Relaxed point defects in CuAlSTe (Pmc21)

Each is one defect in a periodic cell, named by the atoms that it adds and removes. Nearby atoms may have rearranged, and its site needn't be the most stable one. Unless it was free, the lattice is the bulk crystal's, which may come from another functional.

One interstitial H atom (Al12Cu12HS12Te12, charge -1), loosely relaxed in r2SCAN:
49
Lattice="0 6.9292 -6.6559 0 6.9292 6.6559 11.6782 0 0" pbc="T T T"
Te 1.993 5.747 -4.477
Te 5.864 5.742 -4.468
Te 9.756 5.718 -4.449
S 7.805 9.293 -4.374
S 0.021 9.299 -4.303
Al 1.989 8.233 -3.713
Al 5.86 8.239 -3.725
Al 9.751 8.2 -3.634
Cu 0.053 4.442 -3.421
Cu 3.925 4.448 -3.364
Cu 7.794 4.444 -3.368
S 0.186 4.611 -1.173
Te 1.801 1.219 -1.109
Te 9.656 1.179 -1.092
S 3.923 4.54 -1.08
S 7.691 4.518 -1.107
Te 5.828 8.143 -1.119
Te 1.958 8.17 -1.106
S 7.812 11.432 -1.054
S 3.92 11.478 -1.088
Te 9.717 7.894 -1.048
S 0.028 11.444 -1.028
Al 5.845 5.634 -0.423
Al 2.028 5.667 -0.418
Al 5.87 12.538 -0.418
Al 9.758 12.538 -0.408
Al 1.978 12.585 -0.431
Al 9.787 5.213 -0.204
Cu 3.791 2.46 -0.052
Cu 7.656 2.462 -0.006
Cu 7.846 9.348 -0.036
Cu 11.586 9.345 -0.047
Cu 3.897 9.441 -0.013
Cu 11.17 2.851 0.204
H 9.778 3.725 0.481
S 3.918 2.39 2.241
Te 1.966 5.731 2.201
Te 5.874 5.728 2.193
S 0.026 9.306 2.241
Te 9.755 5.82 2.345
S 3.912 9.308 2.265
S 7.789 9.32 2.251
Al 5.859 8.223 2.922
Al 1.963 8.222 2.956
Al 9.746 8.294 2.982
Cu 7.823 4.431 3.312
Cu 0.01 4.455 3.345
Cu 3.92 4.454 3.281
Te 5.757 8.102 5.525

One interstitial H atom (Al12Cu12HS12Te12, atomic moments summing to 0.8 μB), loosely relaxed in r2SCAN:
49
Lattice="0 6.9292 -6.6559 0 6.9292 6.6559 11.6782 0 0" pbc="T T T"
Te 9.738 5.716 -4.451
Te 1.996 5.754 -4.456
Te 5.86 5.736 -4.442
S 7.809 9.294 -4.373
S 0.015 9.29 -4.347
Al 1.981 8.243 -3.702
Al 5.862 8.239 -3.711
Al 9.747 8.198 -3.641
Cu 7.79 4.432 -3.352
Cu 0.04 4.46 -3.437
Cu 3.922 4.445 -3.339
S 0.225 4.646 -1.195
Te 5.716 1.171 -1.121
Te 1.772 1.289 -1.051
S 7.744 4.51 -1.086
S 3.954 4.559 -1.062
Te 9.716 7.906 -1.05
Te 1.949 8.188 -1.098
Te 5.809 8.151 -1.099
S 3.884 11.504 -1.074
S 0.019 11.446 -1.047
S 7.792 11.431 -1.048
Al 5.887 5.642 -0.4
Al 2.072 5.698 -0.393
Al 5.848 12.532 -0.392
Al 9.741 12.506 -0.399
Al 1.938 12.59 -0.394
Al 9.834 5.241 -0.246
Cu 3.797 2.496 -0.02
Cu 7.619 2.471 -0.001
Cu 11.306 2.716 0.012
Cu 7.833 9.341 -0.039
Cu 11.579 9.356 -0.039
Cu 3.872 9.461 0.007
H 9.981 3.654 0.383
Te 5.883 5.727 2.214
Te 1.975 5.754 2.231
S 11.664 9.318 2.247
S 3.917 2.393 2.267
Te 9.767 5.769 2.314
S 3.878 9.313 2.285
S 7.765 9.313 2.251
Al 5.829 8.224 2.925
Al 9.711 8.263 2.928
Al 1.916 8.254 2.963
Cu 0.031 4.426 3.325
Cu 7.826 4.427 3.317
Cu 3.924 4.457 3.298
Te 9.587 8.078 5.527

One interstitial H atom (Al24Cu24HS24Te24, charge +1), relaxed in r2SCAN:
97
Lattice="11.6782 -6.9292 0 11.6782 6.9292 0 0 -6.9292 13.3117" pbc="T T T"
Cu 7.751 2.547 0.009
Cu 15.637 2.58 0.029
Te 1.952 -1.21 2.216
Te 5.848 -1.209 2.218
Te 9.74 -1.216 2.23
Te 13.627 -1.214 2.229
Te 17.516 -1.206 2.219
Te 21.414 -1.21 2.216
S 11.686 2.361 2.25
S 7.793 -4.554 2.258
S 11.685 -4.553 2.25
S 15.577 -4.553 2.258
S 7.79 2.382 2.276
S 15.58 2.384 2.281
Al 9.741 -5.631 2.928
Al 13.63 -5.63 2.927
Al 5.839 1.296 2.936
Al 9.726 1.291 2.942
Al 13.643 1.292 2.945
Al 17.533 1.297 2.939
Cu 3.897 -2.476 3.313
Cu 7.783 -2.498 3.312
Cu 11.682 -2.508 3.322
Cu 15.578 -2.498 3.311
Cu 19.464 -2.48 3.308
Cu 11.681 4.431 3.294
Te 5.843 -5.715 5.545
Te 9.741 -5.718 5.539
Te 13.626 -5.718 5.538
Te 17.526 -5.715 5.543
Te 9.738 1.209 5.543
Te 13.629 1.209 5.544
S 11.683 -9.307 5.577
S 3.9 -2.374 5.589
S 7.789 -2.371 5.589
S 11.682 -2.384 5.6
S 15.574 -2.371 5.588
S 19.465 -2.374 5.586
Al 9.735 -8.226 6.237
Al 13.63 -8.225 6.236
Al 5.843 -1.29 6.254
Al 9.737 -1.297 6.256
Al 13.628 -1.297 6.257
Al 17.522 -1.292 6.253
Cu 3.896 -4.433 6.63
Cu 7.793 -4.433 6.625
Cu 15.573 -4.433 6.622
Cu 19.469 -4.432 6.631
Cu 11.682 2.498 6.63
Cu 11.684 -4.445 6.651
S 11.684 -11.478 8.912
Te 13.628 -8.152 8.851
Te 9.733 -8.149 8.852
S 19.472 -4.55 8.912
S 3.896 -4.55 8.912
S 7.787 -4.541 8.908
S 11.686 -4.547 8.941
S 15.585 -4.537 8.905
Te 5.838 -1.207 8.865
Te 9.732 -1.207 8.865
Te 13.628 -1.207 8.865
Te 17.525 -1.21 8.864
Al 9.724 -5.643 9.51
Al 13.65 -5.643 9.488
Al 1.951 -5.632 9.577
Al 5.841 -5.634 9.566
Al 17.528 -5.633 9.563
Al 21.417 -5.633 9.578
Cu 15.573 -2.476 9.949
Cu 7.785 -9.42 9.957
Cu 11.678 -9.416 9.951
Cu 15.574 -9.42 9.956
Cu 7.784 -2.48 9.952
Cu 11.678 -2.47 9.957
S 7.785 -9.313 12.239
S 11.684 -9.284 12.232
S 15.585 -9.315 12.238
Te 1.96 -5.708 12.191
Te 5.876 -5.719 12.186
Te 9.649 -5.74 12.169
H 11.784 -5.698 12.24
Te 13.758 -5.745 12.159
Te 17.474 -5.722 12.185
Te 21.397 -5.709 12.192
S 7.792 -2.353 12.232
S 11.686 -2.372 12.238
S 15.576 -2.35 12.229
Al 9.723 -8.274 12.945
Al 13.65 -8.291 12.949
Al 5.849 -8.22 12.925
Al 17.522 -8.226 12.929
Al 9.734 -1.278 12.922
Al 13.635 -1.274 12.923
Cu 7.764 -11.374 13.29
Cu 11.679 -11.353 13.278
Cu 15.591 -11.376 13.29
Cu 11.664 -4.437 13.289
